Relaxed structures: C2/m NbSb2(20-1) on Fm-3m Cu(100)

2 cells of NbSb2(20-1) on 8 of Cu(100), with [010] along [001]; the film is strained by −2.3% and −2.4% in the plane and +1.6% along its normal. The learned potential PET-MAD placed the film on the substrate, for up to three pairs of terminations. DFT then relaxed up to 6 Å on each side of the interface, with the rest of the substrate held and the rest of the film rigid, and the same atoms of each slab alone.

The interface (56 Cu, 12 Nb and 24 Sb atoms), relaxed in r2SCAN+rVV10:
92
Lattice="2.5239 2.5239 0 -10.0957 10.0957 0 0 0 40.32" pbc="T T F"
Cu 0 2.523 7.174
Cu 2.524 2.523 7.174
Cu -2.524 5.047 7.174
Cu 0 5.047 7.174
Cu -5.048 7.571 7.174
Cu -2.524 7.571 7.174
Cu -7.572 10.095 7.174
Cu -5.048 10.095 7.174
Cu 1.261 1.261 8.892
Cu -1.263 3.784 8.892
Cu 1.261 3.784 8.892
Cu -3.787 6.308 8.892
Cu -1.263 6.308 8.892
Cu -6.311 8.832 8.892
Cu -3.787 8.832 8.892
Cu -6.311 11.356 8.892
Cu 0.001 0.001 10.67
Cu -2.523 2.525 10.67
Cu 0.001 2.525 10.67
Cu -5.047 5.049 10.67
Cu -2.523 5.049 10.67
Cu -7.571 7.573 10.67
Cu -5.047 7.573 10.67
Cu -7.571 10.097 10.67
Cu -1.262 1.262 12.423
Cu 1.262 1.262 12.423
Cu -3.786 3.786 12.423
Cu -1.262 3.786 12.423
Cu -6.31 6.31 12.423
Cu -3.786 6.31 12.423
Cu -8.834 8.834 12.423
Cu -6.31 8.834 12.423
Cu -2.521 5.046 14.142
Cu -2.502 2.502 14.172
Cu 0.022 2.503 14.199
Cu -5.074 5.074 14.172
Cu -7.593 7.594 14.223
Cu -5.082 7.607 14.2
Cu -10.078 10.078 14.219
Cu -7.569 10.093 14.232
Cu -3.781 3.781 15.87
Cu -1.269 3.793 15.918
Cu -3.788 6.313 15.886
Cu -1.242 1.243 15.976
Cu -6.355 6.355 15.978
Cu -8.818 11.343 16.018
Cu -8.826 8.828 16.068
Cu -6.335 8.86 16.065
Cu -5.019 5.019 17.521
Cu -2.568 2.567 17.593
Cu -0.048 2.572 17.749
Cu -2.536 5.061 17.779
Cu -5.006 7.529 17.752
Cu -10.076 10.078 17.794
Cu -7.599 7.601 17.893
Cu -7.585 10.111 17.979
Sb 1.084 1.449 19.824
Sb -5.151 5.162 19.95
Sb -6.093 8.624 19.875
Sb -2.297 2.308 20.044
Nb -8.811 8.82 20.69
Nb -2.476 5.011 20.864
Nb -0.711 0.721 21.954
Nb -4.534 7.069 21.96
Sb -7.265 7.276 22.52
Sb -0.903 3.438 22.58
Sb -8.084 10.618 22.887
Sb -4.329 4.34 22.957
Sb -0.604 0.616 24.928
Sb -4.39 6.926 24.928
Sb -1.482 4.009 25.247
Sb -7.791 7.795 25.247
Nb -4.208 4.219 25.896
Nb -7.994 10.529 25.896
Nb 0.079 2.456 27.083
Nb -6.23 6.242 27.083
Sb -2.649 2.664 27.735
Sb -6.434 8.974 27.735
Sb -3.526 6.059 28.053
Sb -9.836 9.845 28.053
Sb 0.186 2.352 30.035
Sb -6.124 6.137 30.035
Sb -3.216 3.228 30.422
Sb -7.001 9.537 30.422
Nb -3.419 5.957 30.985
Nb -9.729 9.743 30.985
Nb -1.625 1.637 32.122
Nb -5.411 7.947 32.122
Sb -1.856 4.393 32.96
Sb -8.166 8.179 32.96
Sb 1.043 1.497 33.236
Sb -5.267 5.283 33.236

The strained slab of C2/m NbSb2(20-1) alone (12 Nb and 24 Sb atoms), relaxed in r2SCAN+rVV10:
36
Lattice="2.5239 2.5239 0 -10.0957 10.0957 0 0 0 26.88" pbc="T T F"
Sb 1.036 1.5 6.753
Sb -5.274 5.286 6.753
Sb -2.348 2.361 6.859
Sb -6.134 8.67 6.859
Nb -2.572 5.108 7.759
Nb -8.882 8.894 7.759
Nb -0.759 0.771 8.924
Nb -4.545 7.08 8.924
Sb -0.979 3.515 9.444
Sb -7.289 7.301 9.444
Sb -4.36 4.372 9.88
Sb -8.146 10.682 9.88
Sb -0.647 0.661 11.875
Sb -4.433 6.971 11.875
Sb -1.525 4.054 12.193
Sb -7.835 7.84 12.193
Nb -4.252 4.264 12.842
Nb -8.038 10.574 12.842
Nb 0.036 2.502 14.029
Nb -6.274 6.287 14.029
Sb -2.692 2.709 14.681
Sb -6.478 9.019 14.681
Sb -3.57 6.104 14.999
Sb -9.879 9.89 14.999
Sb 0.143 2.397 16.981
Sb -6.167 6.183 16.981
Sb -3.259 3.273 17.368
Sb -7.045 9.582 17.368
Nb -3.463 6.002 17.931
Nb -9.773 9.788 17.931
Nb -1.669 1.683 19.068
Nb -5.455 7.992 19.068
Sb -1.9 4.438 19.906
Sb -8.209 8.224 19.906
Sb 0.999 1.542 20.182
Sb -5.311 5.328 20.182
